Relaxed structures: Fm-3m LiBr(100) on Fddd RuAl2(111)

6 cells of LiBr(100) on 4 of RuAl2(111), with [011] along [2-1-1]; the film is strained by +4.8% and −4.0% in the plane and +0.2% along its normal. The learned potential PET-MAD placed the film on the substrate, for up to three pairs of terminations. DFT then relaxed up to 6 Å on each side of the interface, with the rest of the substrate held and the rest of the film rigid, and the same atoms of each slab alone.

The interface (96 Al, 42 Br, 42 Li and 48 Ru atoms), relaxed in r2SCAN+rVV10:
228
Lattice="5.8172 4.8304 0 -6.8574 9.6608 0 0 0 53.76" pbc="T T F"
Al -1.94 2.941 6.622
Al 2.683 2.941 6.622
Al -5.368 7.772 6.622
Al -0.745 7.772 6.622
Al 0.566 5.03 7.243
Al 5.189 5.03 7.243
Al -2.863 9.86 7.243
Al 1.76 9.86 7.243
Ru 0.337 2.543 7.671
Ru -3.092 7.374 7.671
Ru 1.531 7.374 7.671
Ru -1.897 12.204 7.671
Ru -1.945 4.467 8.642
Ru 2.678 4.467 8.642
Ru -5.374 9.298 8.642
Ru -0.751 9.298 8.642
Al -0.768 6.693 8.892
Al 3.854 6.693 8.892
Al -4.197 11.523 8.892
Al 0.426 11.523 8.892
Al 0.331 3.951 9.746
Al -3.098 8.782 9.746
Al 1.525 8.782 9.746
Al -1.903 13.612 9.746
Al 0.369 1.378 10.116
Al -3.06 6.208 10.116
Al 1.563 6.208 10.116
Al -1.865 11.038 10.116
Al -1.951 3.358 11.018
Al 2.672 3.358 11.018
Al -5.38 8.188 11.018
Al -0.757 8.188 11.018
Ru -0.806 5.637 11.354
Ru 3.817 5.637 11.354
Ru -4.235 10.467 11.354
Ru 0.388 10.467 11.354
Ru 0.308 2.799 12.248
Ru -3.12 7.629 12.248
Ru 1.502 7.629 12.248
Ru -1.926 12.46 12.248
Al 0.254 0.249 12.538
Al -3.175 5.08 12.538
Al 1.448 5.08 12.538
Al -1.981 9.91 12.538
Al 2.565 2.241 13.457
Al -0.864 7.071 13.457
Al 3.759 7.071 13.457
Al 0.331 11.902 13.457
Al -0.832 4.501 13.794
Al 3.791 4.501 13.794
Al -4.26 9.331 13.794
Al 0.363 9.331 13.794
Al 0.285 1.661 14.713
Al -3.143 6.492 14.713
Al 1.48 6.492 14.713
Al -1.949 11.322 14.713
Ru 1.425 3.943 15.004
Ru -2.003 8.773 15.004
Ru 2.62 8.773 15.004
Ru -0.809 13.603 15.004
Ru -0.886 5.934 15.922
Ru 3.737 5.934 15.922
Ru -4.315 10.764 15.922
Ru 0.308 10.764 15.922
Al -0.941 3.385 16.213
Al 3.682 3.385 16.213
Al -4.369 8.215 16.213
Al 0.254 8.215 16.213
Al 0.177 0.545 17.132
Al -3.252 5.376 17.132
Al 1.371 5.376 17.132
Al -2.058 10.206 17.132
Al 1.403 2.805 17.469
Al -2.026 7.636 17.469
Al 2.597 7.636 17.469
Al -0.832 12.466 17.469
Al -0.909 4.797 18.388
Al 3.714 4.797 18.388
Al -4.337 9.627 18.388
Al 0.285 9.627 18.388
Ru -0.963 2.247 18.678
Ru -4.392 7.077 18.678
Ru 0.231 7.078 18.678
Ru -3.198 11.908 18.678
Ru 1.348 4.239 19.597
Ru -2.08 9.069 19.597
Ru 2.543 9.069 19.597
Ru -0.886 13.899 19.597
Al 1.294 1.689 19.888
Al -2.135 6.52 19.888
Al 2.488 6.52 19.888
Al -0.941 11.35 19.888
Al -1.018 3.68 20.807
Al 3.605 3.68 20.807
Al -4.446 8.511 20.807
Al 0.177 8.511 20.807
Al 0.209 5.94 21.144
Al 4.831 5.94 21.144
Al -3.22 10.771 21.144
Al 1.403 10.771 21.144
Al 1.326 3.101 22.062
Al -2.103 7.932 22.062
Al 2.52 7.932 22.062
Al -0.909 12.762 22.062
Ru -2.157 5.382 22.353
Ru 2.466 5.382 22.353
Ru -5.586 10.213 22.353
Ru -0.963 10.213 22.353
Ru -1.027 2.546 23.254
Ru -4.464 7.388 23.256
Ru 0.159 7.379 23.251
Ru -3.273 12.212 23.268
Al 0.116 4.827 23.577
Al 4.729 4.819 23.577
Al -3.328 9.666 23.589
Al 1.303 9.676 23.578
Al 1.22 1.982 24.483
Al -2.23 6.822 24.468
Al 2.426 6.8 24.476
Al -1.027 11.65 24.476
Al -2.167 4.232 24.793
Al -0.975 9.07 24.815
Al 2.458 4.218 24.864
Al -5.595 9.054 24.866
Al -1.048 1.478 25.684
Al 0.139 6.341 25.68
Al -3.321 11.165 25.738
Al 1.3 11.171 25.737
Ru 1.323 8.568 25.934
Ru 0.076 3.729 26.004
Ru -3.328 8.554 26.002
Ru -2.126 13.384 26.009
Ru -2.181 5.695 26.825
Ru 2.441 5.648 26.939
Ru -0.986 10.508 26.917
Ru -5.609 10.493 26.958
Al 3.432 7.988 27.223
Al -1.18 8.039 27.261
Al 2.179 3.168 27.372
Al 0.003 12.831 27.372
Al 0.102 5.343 27.963
Al 4.737 5.355 28.004
Al 1.246 9.918 27.959
Al -3.299 10.06 28.02
Li -0.89 10.571 29.641
Li 2.214 5.88 29.737
Li -5.622 10.619 29.818
Br 1.871 9.425 30.349
Br -0.517 6.294 30.41
Br -3.048 9.831 30.68
Br 1.701 3.365 30.848
Br 4.509 5.984 30.84
Li -3.297 7.095 30.831
Br -0.159 12.596 30.856
Li -0.88 3.809 31
Li -2.647 12.923 31.153
Br -3.241 7.051 33.448
Br -1.071 3.886 33.523
Li -0.044 12.376 33.533
Li 1.57 3.395 33.565
Br 1.89 6.29 33.573
Li -0.625 6.808 33.642
Br -0.398 9.496 33.556
Br -5.573 10.315 33.64
Br -2.668 12.714 33.642
Li 4.502 5.894 33.659
Li 2.114 8.973 33.698
Li -2.993 9.875 33.655
Br 1.584 3.463 36.302
Li -1.013 3.866 36.302
Br 4.493 5.879 36.302
Li 1.896 6.281 36.302
Br -0.701 6.684 36.302
Li -3.298 7.086 36.302
Br 2.207 9.099 36.302
Li -0.39 9.501 36.302
Br -2.987 9.904 36.302
Li -5.584 10.306 36.302
Br -0.078 12.319 36.302
Li -2.676 12.722 36.302
Li 1.584 3.463 39.028
Br -1.013 3.866 39.028
Li 4.493 5.879 39.028
Br 1.896 6.281 39.028
Li -0.701 6.684 39.028
Br -3.298 7.086 39.028
Li 2.207 9.099 39.028
Br -0.39 9.501 39.028
Li -2.987 9.904 39.028
Br -5.584 10.306 39.028
Li -0.078 12.319 39.028
Br -2.676 12.722 39.028
Br 1.584 3.463 41.753
Li -1.013 3.866 41.753
Br 4.493 5.879 41.753
Li 1.896 6.281 41.753
Br -0.701 6.684 41.753
Li -3.298 7.086 41.753
Br 2.207 9.099 41.753
Li -0.39 9.501 41.753
Br -2.987 9.904 41.753
Li -5.584 10.306 41.753
Br -0.078 12.319 41.753
Li -2.676 12.722 41.753
Br -1.012 3.861 44.433
Br 1.897 6.276 44.433
Br -3.298 7.081 44.433
Br -0.389 9.496 44.433
Br -5.583 10.301 44.433
Br -2.675 12.717 44.433
Li 1.592 3.475 44.522
Li 4.5 5.89 44.522
Li -0.694 6.695 44.522
Li 2.215 9.111 44.522
Li -2.98 9.916 44.522
Li -0.071 12.331 44.522
Li -1.013 3.872 46.992
Li 1.896 6.287 46.992
Li -3.298 7.092 46.992
Li -0.39 9.507 46.992
Li -5.584 10.312 46.992
Li -2.676 12.728 46.992
Br 1.585 3.46 47.225
Br 4.493 5.876 47.225
Br -0.701 6.681 47.225
Br 2.207 9.096 47.225
Br -2.987 9.901 47.225
Br -0.078 12.316 47.225

The strained slab of Fm-3m LiBr(100) alone (42 Br and 42 Li atoms), relaxed in r2SCAN+rVV10:
84
Lattice="5.8172 4.8304 0 -6.8574 9.6608 0 0 0 30.24" pbc="T T F"
Br 1.579 3.373 6.914
Br 4.488 5.797 6.923
Br -0.702 6.601 6.921
Br 2.207 9.02 6.921
Br -2.98 9.841 6.925
Br -0.072 12.251 6.914
Li -1.002 3.918 7.158
Li 1.906 6.375 7.164
Li -3.267 7.188 7.172
Li -0.366 9.604 7.167
Li -5.573 10.373 7.155
Li -2.669 12.781 7.167
Li 1.586 3.405 9.614
Li 4.494 5.827 9.624
Li -0.702 6.617 9.607
Li 2.209 9.04 9.62
Li -2.982 9.859 9.639
Li -0.072 12.265 9.604
Br -1.015 3.804 9.719
Br 1.895 6.219 9.72
Br -3.295 7.032 9.722
Br -0.388 9.448 9.722
Br -5.581 10.251 9.723
Br -2.672 12.665 9.721
Br 1.587 3.414 12.403
Li -1.01 3.816 12.403
Br 4.496 5.829 12.403
Li 1.899 6.232 12.403
Br -0.699 6.634 12.403
Li -3.296 7.037 12.403
Br 2.21 9.049 12.403
Li -0.387 9.452 12.403
Br -2.984 9.854 12.403
Li -5.581 10.257 12.403
Br -0.076 12.27 12.403
Li -2.673 12.672 12.403
Li 1.587 3.414 15.129
Br -1.01 3.816 15.129
Li 4.496 5.829 15.129
Br 1.899 6.232 15.129
Li -0.699 6.634 15.129
Br -3.296 7.037 15.129
Li 2.21 9.049 15.129
Br -0.387 9.452 15.129
Li -2.984 9.854 15.129
Br -5.581 10.257 15.129
Li -0.076 12.27 15.129
Br -2.673 12.672 15.129
Br 1.587 3.414 17.854
Li -1.01 3.816 17.854
Br 4.496 5.829 17.854
Li 1.899 6.232 17.854
Br -0.699 6.634 17.854
Li -3.296 7.037 17.854
Br 2.21 9.049 17.854
Li -0.387 9.452 17.854
Br -2.984 9.854 17.854
Li -5.581 10.257 17.854
Br -0.076 12.27 17.854
Li -2.673 12.672 17.854
Br -1.009 3.811 20.534
Br 1.899 6.226 20.534
Br -3.295 7.031 20.534
Br -0.386 9.447 20.534
Br -5.581 10.252 20.534
Br -2.672 12.667 20.534
Li 1.594 3.426 20.623
Li 4.503 5.841 20.623
Li -0.691 6.646 20.623
Li 2.217 9.061 20.623
Li -2.977 9.866 20.623
Li -0.069 12.281 20.623
Li -1.01 3.822 23.093
Li 1.899 6.237 23.093
Li -3.296 7.043 23.093
Li -0.387 9.458 23.093
Li -5.581 10.263 23.093
Li -2.673 12.678 23.093
Br 1.587 3.411 23.326
Br 4.496 5.826 23.326
Br -0.699 6.631 23.326
Br 2.21 9.046 23.326
Br -2.984 9.851 23.326
Br -0.076 12.266 23.326
